Crystal record: Be3GaPBi2 (P-6m2)

This crystal was derived from Zn3InPAs2 (P-6m2; itself a randomly generated crystal) by replacing Zn by Be, then replacing As by Bi, then replacing In by Ga.

The geometry is from PBE (VASP, 450 eV cutoff) under symmetry constraints. Values from the machine-learned potential PET-MAD-S 1.6 follow a separate relaxation.

Computing times, on virtual CPUs of a shared server
Method | k-points | One run
PBE (VASP) | 12×12×3 | 94 s on 1 CPU
PET-MAD-S 1.6 | n/a | under 1 s on 1 CPU
One run is the wall time to compute the 7-atom cell from scratch, at fixed geometry with those k-points, plus any analysis of its bands, orbitals and charges, which differs between methods.

A machine-learned potential finds that this structure, once disturbed, distorts and gains at least 56 meV per atom. The density of states is a broadened average over interpolated bands, and can be 20% or more from the value at the Fermi level itself. The formation energy's elemental references include orthorhombic P.

The crystal is hexagonal (P-6m2). Its primitive cell in extended XYZ format, in Å:
7
Lattice="3.8185 0 0 -1.9093 3.3069 0 0 0 11.3358" pbc="T T T"
P 1.909 1.102 5.668
Be 1.909 1.102 3.57
Be 0 2.205 5.668
Be 1.909 1.102 7.766
Bi 0 2.205 2.233
Bi 0 2.205 9.103
Ga 0 0 0

At 0 K, PET-MAD-S 1.6 finds it unstable, with imaginary vibration at the zone centre (down to 210i cm⁻¹). In PBE it is unstable against its elements.

Method | Formation energy (eV/atom) | Volume per atom (Å³) | Density of states at E_F (states/eV per atom)
PBE | 0.203 | 20.45 | 0.26
PET-MAD-S 1.6 | 0.228 | 20.35 | n/a

It has no band gap in PBE.